Relaxed point defects in K2O3Hf (Immm)

Each is one defect in a periodic cell, named by the atoms that it adds and removes. Nearby atoms may have rearranged, and its site needn't be the most stable one. Unless it was free, the lattice is the bulk crystal's, which may come from another functional.

One O vacancy (Hf9K18O26), loosely relaxed in r2SCAN+rVV10:
53
Lattice="9.487 0 0 4.7435 6.2045 6.7777 4.7435 -6.2045 6.7777" pbc="T T T"
K 9.484 0 2.379
K 3.141 -0.001 2.453
K 6.34 -0.001 2.453
K 7.863 -2.079 4.314
K 11.091 -2.078 4.311
K 4.734 -2.041 4.328
K 4.749 2.045 4.327
K 7.88 2.079 4.31
K 11.103 2.081 4.312
O 6.324 -4.13 5.314
O 9.489 -4.14 5.323
O 12.652 -4.13 5.311
O 6.325 4.131 5.311
O 9.488 4.141 5.322
O 12.652 4.13 5.313
O 6.31 0.001 5.356
O 12.67 0.003 5.355
Hf 4.745 -4.135 6.758
Hf 7.908 -4.139 6.765
Hf 11.074 -4.138 6.764
O 7.915 -2.057 6.772
O 11.068 -2.056 6.772
O 14.233 -2.065 6.788
Hf 7.881 0 6.813
Hf 11.106 -0.001 6.813
Hf 14.235 0.001 6.789
O 7.914 2.057 6.772
O 11.065 2.058 6.772
O 14.235 2.066 6.788
Hf 4.745 4.137 6.758
Hf 7.905 4.138 6.765
Hf 11.07 4.139 6.764
O 6.329 -4.13 8.205
O 9.49 -4.138 8.217
O 12.649 -4.132 8.206
O 6.337 -0.001 8.244
O 9.491 0.002 8.21
O 12.644 0.004 8.245
O 6.328 4.132 8.205
O 9.488 4.138 8.217
O 12.648 4.129 8.204
K 7.918 -2.094 9.233
K 11.055 -2.091 9.233
K 14.228 -2.095 9.246
K 7.915 2.093 9.233
K 11.053 2.092 9.234
K 14.228 2.096 9.247
K 9.491 0 11.067
K 12.651 0.001 11.084
K 15.819 0 11.083
O 9.489 0 13.505
O 12.647 0 13.547
O 15.819 0.001 13.546

One O vacancy (Hf18K36O53, charge +2), loosely relaxed in r2SCAN+rVV10:
107
Lattice="-1.5812 -10.3409 -6.7777 1.5812 10.3409 -6.7777 11.0682 -2.0682 -6.7777" pbc="T T T"
K 7.887 -2.046 -17.863
K 9.499 -4.055 -16.052
K 6.326 0.013 -16.018
K 9.496 0.018 -16.036
O 7.914 -6.141 -15.002
O 4.7 -2.056 -14.995
O 7.893 -2.032 -15.001
O 11.081 2.032 -15.006
O 7.908 2.089 -14.997
Hf 9.491 -9.969 -13.555
O 6.396 -8.272 -13.556
O 9.486 -8.109 -13.555
Hf 6.328 -6.18 -13.555
Hf 9.484 -6.013 -13.555
O 6.307 -4.117 -13.556
O 9.486 -4.044 -13.556
Hf 3.166 -2.084 -13.556
Hf 6.337 -2.053 -13.556
Hf 9.486 -1.982 -13.555
O 3.007 -0.013 -13.556
O 6.294 0.013 -13.556
O 9.494 0.043 -13.555
Hf 3.171 2.043 -13.556
Hf 6.339 2.074 -13.556
Hf 9.502 2.1 -13.555
O 9.562 4.17 -13.554
O 7.991 -10.334 -12.137
O 4.744 -6.204 -12.116
O 7.915 -6.141 -12.109
O 1.497 -2.076 -12.137
O 4.7 -2.056 -12.116
O 7.893 -2.032 -12.11
O 11.082 2.032 -12.104
O 1.501 2.06 -12.139
O 4.706 2.052 -12.116
O 7.908 2.089 -12.114
O 7.944 6.22 -12.115
O 11.149 6.213 -12.138
K 0 0 -11.301
K 3.167 -8.288 -11.096
K 6.314 -8.25 -11.094
K 3.175 -4.158 -11.094
K 6.32 -4.12 -11.095
K 9.501 -4.055 -11.058
K 3.182 -0.023 -11.085
K 6.327 0.013 -11.093
K 9.502 0.019 -11.074
K 3.178 4.103 -11.097
K 6.326 4.137 -11.092
K 9.472 4.17 -11.094
K 9.46 -8.155 -11.043
K 0.027 -4.255 -11.044
K 1.568 -2.087 -9.259
K 1.569 1.987 -9.276
K 11.042 2.186 -9.289
K 1.61 6.086 -9.291
K 1.597 -6.238 -9.24
K 4.744 -6.205 -9.242
K 7.892 -6.171 -9.236
K 4.742 -2.081 -9.241
K 7.887 -2.045 -9.249
K 4.75 2.052 -9.238
K 7.894 2.09 -9.24
K 4.756 6.182 -9.24
K 7.903 6.22 -9.238
O -0.08 -8.281 -8.196
O 3.125 -8.288 -8.218
O 3.162 -4.157 -8.22
O -0.012 -4.1 -8.229
O 6.363 -4.121 -8.218
O 9.568 -4.129 -8.195
O 0 0 -8.237
O 3.177 -0.037 -8.223
O 6.37 -0.013 -8.217
O 9.572 0.007 -8.196
O 3.155 4.072 -8.225
O 6.326 4.136 -8.218
O 3.079 8.265 -8.196
O 1.508 -6.239 -6.779
O 4.744 -6.205 -6.778
Hf 1.568 -4.168 -6.779
Hf 4.731 -4.142 -6.778
Hf 7.899 -4.111 -6.778
O 1.575 -2.111 -6.779
O 4.776 -2.081 -6.778
O 8.062 -2.055 -6.778
Hf 1.584 -0.086 -6.779
Hf 4.734 -0.015 -6.778
Hf 7.904 0.016 -6.778
O 1.584 1.976 -6.778
O 4.763 2.049 -6.778
Hf 1.586 3.945 -6.778
Hf 4.742 4.112 -6.778
O 1.584 6.041 -6.778
O 4.674 6.204 -6.778
Hf 1.58 7.901 -6.778
O 3.162 -4.158 -5.337
O -0.012 -4.1 -5.327
O 0.001 0 -5.319
O 3.177 -0.036 -5.333
O 6.37 -0.013 -5.339
O 3.156 4.073 -5.332
K 1.574 -2.087 -4.298
K 4.744 -2.081 -4.315
K 1.571 1.986 -4.281
K 3.183 -0.022 -2.471
K 0.001 0 -2.255

One O vacancy (Hf18K36O53, charge +1, atomic moments summing to 0.6 μB), relaxed in r2SCAN+rVV10:
107
Lattice="-1.5812 -10.3409 -6.7777 1.5812 10.3409 -6.7777 11.0682 -2.0682 -6.7777" pbc="T T T"
K 7.905 -2.051 -17.867
K 9.509 -4.069 -16.045
K 6.324 0.008 -16.017
K 9.501 0.005 -16.032
O 7.912 -6.163 -15.004
O 4.714 -2.062 -14.999
O 7.897 -2.044 -15
O 11.076 2.045 -15.004
O 7.904 2.079 -15
Hf 9.489 -10.078 -13.556
O 6.36 -8.267 -13.556
O 9.486 -8.168 -13.556
Hf 6.327 -6.19 -13.556
Hf 9.487 -6.07 -13.556
O 6.31 -4.123 -13.556
O 9.486 -4.077 -13.557
Hf 3.162 -2.08 -13.554
Hf 6.328 -2.058 -13.555
Hf 9.491 -2.009 -13.555
O 3.073 -0.009 -13.555
O 6.3 0.008 -13.556
O 9.49 0.027 -13.555
Hf 3.162 2.053 -13.556
Hf 6.329 2.071 -13.555
Hf 9.491 2.089 -13.555
O 9.524 4.153 -13.554
O 7.952 -10.305 -12.124
O 4.745 -6.204 -12.111
O 7.913 -6.163 -12.109
O 1.537 -2.104 -12.122
O 4.715 -2.062 -12.11
O 7.898 -2.044 -12.112
O 11.076 2.045 -12.105
O 1.538 2.093 -12.123
O 4.719 2.059 -12.111
O 7.904 2.079 -12.11
O 7.932 6.214 -12.111
O 11.114 6.18 -12.123
K 0.001 0.001 -11.326
K 3.157 -8.284 -11.095
K 6.313 -8.258 -11.093
K 9.469 -8.184 -11.059
K 0.018 -4.225 -11.059
K 3.177 -4.151 -11.091
K 6.332 -4.126 -11.097
K 9.514 -4.07 -11.067
K 3.165 -0.016 -11.087
K 6.325 0.008 -11.094
K 9.507 0.005 -11.078
K 3.174 4.116 -11.095
K 6.326 4.137 -11.093
K 9.476 4.157 -11.093
K 1.563 -2.073 -9.255
K 1.556 2.002 -9.266
K 11.052 2.156 -9.274
K 1.6 6.116 -9.274
K 1.595 -6.225 -9.241
K 4.745 -6.205 -9.24
K 7.896 -6.184 -9.238
K 4.745 -2.077 -9.239
K 7.905 -2.052 -9.246
K 4.739 2.058 -9.237
K 7.893 2.083 -9.242
K 4.757 6.189 -9.24
K 7.913 6.215 -9.238
O 3.138 -8.283 -8.222
O -0.043 -8.248 -8.21
O 9.533 -4.161 -8.21
O -0.006 -4.113 -8.228
O 3.166 -4.147 -8.223
O 6.351 -4.128 -8.222
O 0.001 0 -8.229
O 3.173 -0.024 -8.222
O 6.355 -0.006 -8.222
O 9.534 0.036 -8.21
O 3.157 4.095 -8.224
O 6.325 4.136 -8.223
O 3.118 8.237 -8.209
O 1.547 -6.222 -6.779
O 4.745 -6.205 -6.778
Hf 1.579 -4.157 -6.779
Hf 4.741 -4.14 -6.778
Hf 7.909 -4.121 -6.778
O 1.58 -2.096 -6.778
O 4.77 -2.076 -6.778
O 7.998 -2.059 -6.779
Hf 1.58 -0.06 -6.778
Hf 4.742 -0.01 -6.778
Hf 7.909 0.012 -6.779
O 1.584 2.009 -6.777
O 4.76 2.055 -6.777
Hf 1.584 4.001 -6.777
Hf 4.743 4.122 -6.777
O 1.584 6.1 -6.777
O 4.71 6.198 -6.776
Hf 1.582 8.01 -6.777
O -0.006 -4.113 -5.329
O 3.166 -4.148 -5.333
O 0.001 0 -5.327
O 3.173 -0.024 -5.333
O 6.356 -0.006 -5.333
O 3.158 4.095 -5.33
K 1.57 -2.073 -4.301
K 4.746 -2.076 -4.316
K 1.561 2.001 -4.288
K 3.165 -0.017 -2.466
K 0.001 -0.001 -2.229
